Relaxed structures: P6/mmm ThIr5(10-10) on F-43m GaAs(110)

4 cells of ThIr5(10-10) on 4 of GaAs(110), with [1-213] along [1-1-2]; the film is strained by +1.8% and −3.1% in the plane and +0.7% along its normal. The learned potential PET-MAD placed the film on the substrate, for up to three pairs of terminations. DFT then relaxed up to 6 Å on each side of the interface, with the rest of the substrate held and the rest of the film rigid, and the same atoms of each slab alone.

The interface (48 As, 48 Ga, 60 Ir and 12 Th atoms), relaxed in r2SCAN+rVV10:
168
Lattice="3.9949 5.6497 0 -11.9848 5.6497 0 0 0 50.4" pbc="T T F"
As -0.008 1.229 7.284
As -7.998 6.878 7.284
As -4.003 6.878 7.284
As -0.008 6.878 7.284
Ga -2.005 2.421 7.953
Ga -9.995 8.071 7.953
Ga -6 8.071 7.953
Ga -2.005 8.071 7.953
Ga -0.001 0.015 9.437
Ga -7.991 5.665 9.437
Ga -3.996 5.665 9.437
Ga -0.001 5.665 9.437
As -5.995 4.246 9.537
As -2 4.246 9.537
As 1.995 4.246 9.537
As -5.995 9.896 9.537
As -0.001 1.387 11.503
Ga -1.998 2.811 11.534
As -7.991 7.037 11.503
As -3.996 7.037 11.503
As -0.001 7.037 11.503
Ga -9.988 8.46 11.534
Ga -5.992 8.46 11.534
Ga -1.998 8.46 11.534
Ga 0 0 13.516
As -5.992 4.237 13.516
As -1.998 4.237 13.516
As 1.998 4.237 13.516
Ga -7.99 5.65 13.516
Ga -3.995 5.65 13.516
Ga 0 5.65 13.516
As -5.992 9.887 13.516
As 0 1.412 15.514
Ga -5.992 2.825 15.514
Ga -1.998 2.825 15.514
Ga 1.998 2.825 15.514
As -7.99 7.062 15.514
As -3.995 7.062 15.514
As 0 7.062 15.514
Ga -5.992 8.475 15.514
Ga 0 0 17.511
As -5.992 4.237 17.511
As -1.998 4.237 17.511
As 1.998 4.237 17.511
Ga -7.99 5.65 17.511
Ga -3.995 5.65 17.511
Ga 0 5.65 17.511
As -5.992 9.887 17.511
As 0 1.412 19.509
Ga -5.992 2.825 19.509
Ga -1.998 2.825 19.509
Ga 1.998 2.825 19.509
As -7.99 7.062 19.509
As -3.995 7.062 19.509
As 0 7.062 19.509
Ga -5.992 8.475 19.509
Ga 0 0 21.506
As -5.992 4.237 21.506
As -1.998 4.237 21.506
As 1.998 4.237 21.506
Ga -7.99 5.65 21.506
Ga -3.995 5.65 21.506
Ga 0 5.65 21.506
As -5.992 9.887 21.506
As 0 1.412 23.503
Ga -5.992 2.825 23.503
Ga -1.998 2.825 23.503
Ga 1.998 2.825 23.503
As -7.99 7.062 23.503
As -3.995 7.062 23.503
As 0 7.062 23.503
Ga -5.992 8.475 23.503
As -5.957 4.325 25.422
Ga 3.945 5.605 25.448
As -1.996 4.267 25.534
Ga -8.021 5.609 25.492
Ga 0.024 5.623 25.483
Ga -3.948 5.707 25.516
As -6.034 9.856 25.51
As 1.989 4.172 25.55
As -0.054 1.429 27.363
Ga -5.971 3.031 27.445
As -0.031 7.147 27.395
Ga -6.067 8.311 27.409
Ga -2.015 2.858 27.539
As -3.899 7.192 27.469
Ga -9.943 8.296 27.501
As -8.01 6.816 27.605
Ga -0.512 0.27 29.41
As -5.404 4.334 29.509
Ga -0.203 6.287 29.603
As 2.335 3.799 29.651
Ga -3.691 6.355 29.746
As -6.219 9.197 29.705
As -1.856 3.367 30.098
Ga -8.281 6.255 30.101
Ir 0.286 4.132 30.859
Ir -5.853 6.919 30.91
Ir -10.664 5.619 30.975
Ir -5.129 2.515 31.089
Ir -1.909 5.61 31.297
Ir -7.94 8.552 31.289
Ir -6.914 4.48 31.447
Ir -0.788 1.598 31.48
Ir -4.4 5.053 32.011
Ir 0.643 6.523 31.99
Ir -10.348 7.92 32.032
Ir -5.344 9.255 32.01
Ir -3.406 7.574 32.134
Ir 2.566 4.794 32.353
Ir -2.461 3.328 32.603
Ir -8.482 6.177 32.7
Ir -1.738 1.195 33.999
Ir -7.74 3.996 33.997
Th 0.15 4.141 34.018
Ir -2.783 5.616 33.974
Th -5.822 6.931 34.017
Ir -8.721 8.455 33.986
Th -4.963 2.678 34.073
Th -10.952 5.406 34.052
Ir -2.343 3.389 35.354
Ir -8.334 6.193 35.376
Ir 2.588 4.764 35.619
Ir -3.407 7.586 35.611
Ir -4.241 5.095 36.112
Ir 0.752 6.507 36.112
Ir -10.234 7.92 36.112
Ir -5.24 9.332 36.112
Ir -0.748 1.569 36.522
Ir -6.741 4.394 36.522
Ir -1.747 5.806 36.522
Ir -7.739 8.631 36.522
Ir -4.86 2.665 37.083
Ir 0.134 4.078 37.083
Ir -10.852 5.49 37.083
Ir -5.859 6.903 37.083
Ir 0.812 2.007 38.612
Th -2.365 3.353 38.563
Ir -5.181 4.831 38.612
Th 2.628 4.766 38.563
Th -8.358 6.178 38.563
Ir -0.187 6.244 38.612
Th -3.364 7.59 38.563
Ir -6.18 9.069 38.612
Ir -4.844 2.67 40.086
Ir 0.149 4.082 40.086
Ir -10.837 5.495 40.086
Ir -5.843 6.907 40.086
Ir -0.768 1.563 40.665
Ir -6.761 4.388 40.665
Ir -1.767 5.8 40.665
Ir -7.759 8.625 40.665
Ir -4.251 5.095 41.142
Ir 0.743 6.508 41.142
Ir -10.243 7.92 41.142
Ir -5.25 9.332 41.142
Ir -2.369 3.371 41.737
Ir 2.625 4.784 41.737
Ir -8.361 6.196 41.737
Ir -3.367 7.608 41.737
Th -4.884 2.645 42.972
Th 0.109 4.057 42.972
Th -10.877 5.47 42.972
Th -5.883 6.882 42.972
Ir -1.54 1.336 43.153
Ir -7.532 4.161 43.153
Ir -2.538 5.574 43.153
Ir -8.531 8.399 43.153

The strained slab of P6/mmm ThIr5(10-10) alone (60 Ir and 12 Th atoms), relaxed in r2SCAN+rVV10:
72
Lattice="3.9949 5.6497 0 -11.9848 5.6497 0 0 0 25.6" pbc="T T F"
Ir -4.963 3.411 6.84
Ir 0.031 4.823 6.84
Ir -10.955 6.236 6.84
Ir -5.961 7.648 6.84
Ir -2.464 4.064 7.247
Ir 2.53 5.477 7.247
Ir -8.456 6.889 7.247
Ir -3.463 8.302 7.247
Ir -3.259 1.611 7.471
Ir -0.716 2.28 7.527
Ir 1.735 3.023 7.471
Ir -9.251 4.436 7.471
Ir -6.708 5.105 7.527
Ir -4.257 5.848 7.471
Ir -1.715 6.518 7.527
Ir -7.707 9.342 7.527
Ir -1.84 1.202 9.601
Th -4.936 2.864 9.646
Ir -7.833 4.027 9.601
Th 0.058 4.276 9.646
Ir -2.839 5.439 9.601
Th -10.928 5.689 9.646
Th -5.934 7.101 9.646
Ir -8.832 8.264 9.6
Ir -2.408 3.325 11.089
Ir 2.586 4.738 11.089
Ir -8.4 6.15 11.089
Ir -3.406 7.562 11.089
Ir -4.293 5.079 11.714
Ir 0.701 6.491 11.714
Ir -10.285 7.904 11.714
Ir -5.292 9.316 11.714
Ir -0.8 1.553 12.124
Ir -6.792 4.378 12.124
Ir -1.799 5.79 12.124
Ir -7.791 8.615 12.124
Ir -4.911 2.649 12.685
Ir 0.082 4.062 12.685
Ir -10.904 5.474 12.685
Ir -5.91 6.887 12.685
Ir 0.76 1.991 14.215
Th -2.417 3.337 14.165
Th 2.577 4.75 14.165
Ir -5.233 4.816 14.215
Th -8.409 6.162 14.165
Ir -0.239 6.228 14.215
Th -3.416 7.574 14.165
Ir -6.231 9.053 14.215
Ir -4.896 2.654 15.688
Ir 0.098 4.067 15.688
Ir -10.888 5.479 15.688
Ir -5.895 6.891 15.688
Ir -0.82 1.547 16.267
Ir -6.812 4.372 16.267
Ir -1.819 5.784 16.267
Ir -7.811 8.609 16.267
Ir -4.302 5.079 16.744
Ir 0.691 6.492 16.744
Ir -10.295 7.904 16.744
Ir -5.301 9.316 16.744
Ir -2.42 3.355 17.339
Ir 2.574 4.768 17.339
Ir -8.413 6.18 17.339
Ir -3.419 7.592 17.339
Th -4.936 2.629 18.574
Th 0.058 4.041 18.574
Th -10.928 5.454 18.574
Th -5.935 6.866 18.574
Ir -1.591 1.32 18.755
Ir -7.584 4.145 18.755
Ir -2.59 5.558 18.755
Ir -8.582 8.383 18.755

The interface (48 As, 48 Ga, 60 Ir and 12 Th atoms), relaxed in r2SCAN+rVV10:
168
Lattice="3.9949 5.6497 0 -11.9848 5.6497 0 0 0 50.4" pbc="T T F"
As -0.008 1.229 7.138
As -7.998 6.878 7.138
As -4.003 6.878 7.138
As -0.008 6.878 7.138
Ga -2.005 2.421 7.807
Ga -9.995 8.071 7.807
Ga -6 8.071 7.807
Ga -2.005 8.071 7.807
Ga -0.001 0.015 9.291
Ga -7.991 5.665 9.291
Ga -3.996 5.665 9.291
Ga -0.001 5.665 9.291
As -5.995 4.246 9.391
As -2 4.246 9.391
As 1.995 4.246 9.391
As -5.995 9.896 9.391
As -0.001 1.387 11.357
Ga -1.998 2.811 11.389
As -7.991 7.037 11.357
As -3.996 7.037 11.357
As -0.001 7.037 11.357
Ga -9.988 8.46 11.389
Ga -5.992 8.46 11.389
Ga -1.998 8.46 11.389
Ga 0 0 13.371
As -5.992 4.237 13.371
As -1.998 4.237 13.371
As 1.998 4.237 13.371
Ga -7.99 5.65 13.371
Ga -3.995 5.65 13.371
Ga 0 5.65 13.371
As -5.992 9.887 13.371
As 0 1.412 15.368
Ga -5.992 2.825 15.368
Ga -1.998 2.825 15.368
Ga 1.998 2.825 15.368
As -7.99 7.062 15.368
As -3.995 7.062 15.368
As 0 7.062 15.368
Ga -5.992 8.475 15.368
Ga 0 0 17.366
As -5.992 4.237 17.366
As -1.998 4.237 17.366
As 1.998 4.237 17.366
Ga -7.99 5.65 17.366
Ga -3.995 5.65 17.366
Ga 0 5.65 17.366
As -5.992 9.887 17.366
As 0 1.412 19.363
Ga -5.992 2.825 19.363
Ga -1.998 2.825 19.363
Ga 1.998 2.825 19.363
As -7.99 7.062 19.363
As -3.995 7.062 19.363
As 0 7.062 19.363
Ga -5.992 8.475 19.363
Ga 0 0 21.361
As -5.992 4.237 21.361
As -1.998 4.237 21.361
As 1.998 4.237 21.361
Ga -7.99 5.65 21.361
Ga -3.995 5.65 21.361
Ga 0 5.65 21.361
As -5.992 9.887 21.361
As 0 1.412 23.358
Ga -5.992 2.825 23.358
Ga -1.998 2.825 23.358
Ga 1.998 2.825 23.358
As -7.99 7.062 23.358
As -3.995 7.062 23.358
As 0 7.062 23.358
Ga -5.992 8.475 23.358
As 2.001 4.31 25.249
Ga -4.024 5.634 25.347
Ga -0.025 5.609 25.324
Ga 0.002 0.064 25.383
As -6 4.207 25.368
As -2.018 4.214 25.378
Ga -7.987 5.639 25.367
As -6.011 9.93 25.378
Ga 1.957 2.896 27.163
As -4.026 7.064 27.302
As -7.975 7.154 27.31
Ga -1.91 8.322 27.275
As -0.022 1.439 27.422
Ga -2.12 2.871 27.438
As 0.047 6.893 27.373
Ga -5.944 8.597 27.426
As 2.278 4.014 29.342
Ga -11.626 5.481 29.328
As -5.612 3.736 29.406
Ga -4.613 6.012 29.451
Ga -9.015 7.046 29.503
As -2.417 4.097 29.574
Ga 0.309 6.571 29.839
As -5.464 9.358 29.799
Ir -4.058 3.061 31.215
Ir 0.993 4.698 31.304
Ir -10.13 5.88 31.279
Ir -5.144 7.496 31.375
Th -1.082 1.914 31.57
Th -7.127 4.829 31.618
Th -2.174 6.182 31.701
Th -8.037 8.937 31.791
Ir 1.357 2.461 32.841
Ir -4.617 5.299 32.901
Ir 0.448 6.739 32.928
Ir -5.505 9.589 33.037
Ir -0.386 4.279 33.536
Ir -5.353 2.853 33.607
Ir -11.376 5.654 33.638
Ir -2.875 3.573 33.687
Ir 2.118 4.899 33.748
Ir -8.871 6.435 33.704
Ir -6.347 7.124 33.724
Ir -3.855 7.737 33.744
Ir -1.08 1.802 34.459
Ir -7.065 4.623 34.505
Ir -2.037 6.027 34.602
Ir -8.056 8.871 34.711
Th 1.423 2.485 35.996
Ir -1.578 3.877 35.986
Th -4.526 5.311 36.016
Ir 3.371 5.37 36.019
Ir -7.599 6.688 36.022
Th 0.489 6.744 36.015
Ir -2.553 8.163 36
Th -5.481 9.571 36.049
Ir -0.985 1.836 37.572
Ir -6.977 4.661 37.572
Ir -1.983 6.074 37.572
Ir -7.976 8.898 37.572
Ir -5.101 2.935 38.139
Ir -0.108 4.348 38.139
Ir -11.094 5.76 38.139
Ir -6.1 7.173 38.139
Ir -2.602 3.636 38.549
Ir 2.392 5.049 38.549
Ir -8.595 6.461 38.549
Ir -3.601 7.874 38.549
Ir 1.486 2.565 39.133
Ir -4.507 5.39 39.133
Ir 0.487 6.802 39.133
Ir -5.505 9.627 39.133
Th -0.955 1.56 40.575
Ir -4.119 3.282 40.632
Th -6.948 4.385 40.575
Ir 0.875 4.694 40.632
Th -1.954 5.798 40.575
Ir -10.111 6.107 40.632
Ir -5.118 7.519 40.632
Th -7.946 8.623 40.575
Ir -2.662 2.844 42.727
Ir -0.228 3.583 42.721
Ir 2.332 4.256 42.727
Ir -8.654 5.668 42.727
Ir -6.221 6.408 42.721
Ir -3.661 7.081 42.727
Ir -1.227 7.82 42.721
Ir -7.219 10.645 42.721
Ir -4.444 4.641 42.911
Ir 0.55 6.054 42.911
Ir -10.437 7.466 42.911
Ir -5.443 8.879 42.911
Ir -0.951 1.094 43.403
Ir -6.944 3.919 43.403
Ir -1.95 5.332 43.403
Ir -7.943 8.156 43.403

The strained slab of P6/mmm ThIr5(10-10) alone (60 Ir and 12 Th atoms), relaxed in r2SCAN+rVV10:
72
Lattice="3.9949 5.6497 0 -11.9848 5.6497 0 0 0 25.6" pbc="T T F"
Ir -4.411 3.1 6.752
Ir 0.642 4.699 6.752
Ir -10.405 5.925 6.751
Ir -5.356 7.521 6.752
Th -1.179 1.735 7.032
Th -7.17 4.567 7.032
Th -2.104 6.08 7.051
Th -8.098 8.903 7.051
Ir 1.31 2.537 8.089
Ir -4.68 5.362 8.091
Ir 0.363 6.793 8.304
Ir -5.629 9.618 8.302
Ir -2.952 3.618 8.946
Ir -8.944 6.444 8.946
Ir 2.057 4.941 8.974
Ir -3.935 7.766 8.972
Ir -0.418 4.248 9.128
Ir -6.41 7.073 9.13
Ir -5.423 2.91 9.153
Ir -11.415 5.734 9.153
Ir -1.254 1.806 9.87
Ir -7.247 4.63 9.871
Ir -2.156 6.064 9.888
Ir -8.148 8.889 9.889
Ir -1.765 3.916 11.349
Ir -7.758 6.741 11.349
Th 1.321 2.486 11.407
Th -4.671 5.311 11.408
Ir 3.219 5.329 11.359
Ir -2.773 8.154 11.358
Th 0.323 6.73 11.474
Th -5.67 9.555 11.474
Ir -1.194 1.825 12.93
Ir -7.186 4.65 12.93
Ir -2.193 6.063 12.93
Ir -8.185 8.887 12.93
Ir -5.311 2.925 13.497
Ir -0.317 4.337 13.497
Ir -11.303 5.75 13.497
Ir -6.31 7.162 13.497
Ir -2.812 3.626 13.907
Ir 2.182 5.038 13.907
Ir -8.804 6.45 13.907
Ir -3.81 7.863 13.907
Ir 1.277 2.554 14.491
Ir -4.716 5.379 14.491
Ir 0.278 6.791 14.491
Ir -5.715 9.616 14.491
Th -1.164 1.55 15.933
Th -7.157 4.374 15.933
Th -2.163 5.787 15.933
Th -8.156 8.612 15.933
Ir -4.328 3.271 15.99
Ir 0.665 4.684 15.99
Ir -10.321 6.096 15.99
Ir -5.327 7.508 15.99
Ir -2.871 2.833 18.085
Ir -0.437 3.572 18.079
Ir 2.122 4.245 18.085
Ir -8.864 5.657 18.085
Ir -6.43 6.397 18.079
Ir -3.87 7.07 18.085
Ir -1.436 7.809 18.079
Ir -7.429 10.634 18.079
Ir -4.653 4.63 18.269
Ir 0.34 6.043 18.269
Ir -10.646 7.455 18.269
Ir -5.652 8.868 18.269
Ir -1.161 1.083 18.761
Ir -7.153 3.908 18.761
Ir -2.159 5.321 18.761
Ir -8.152 8.145 18.761
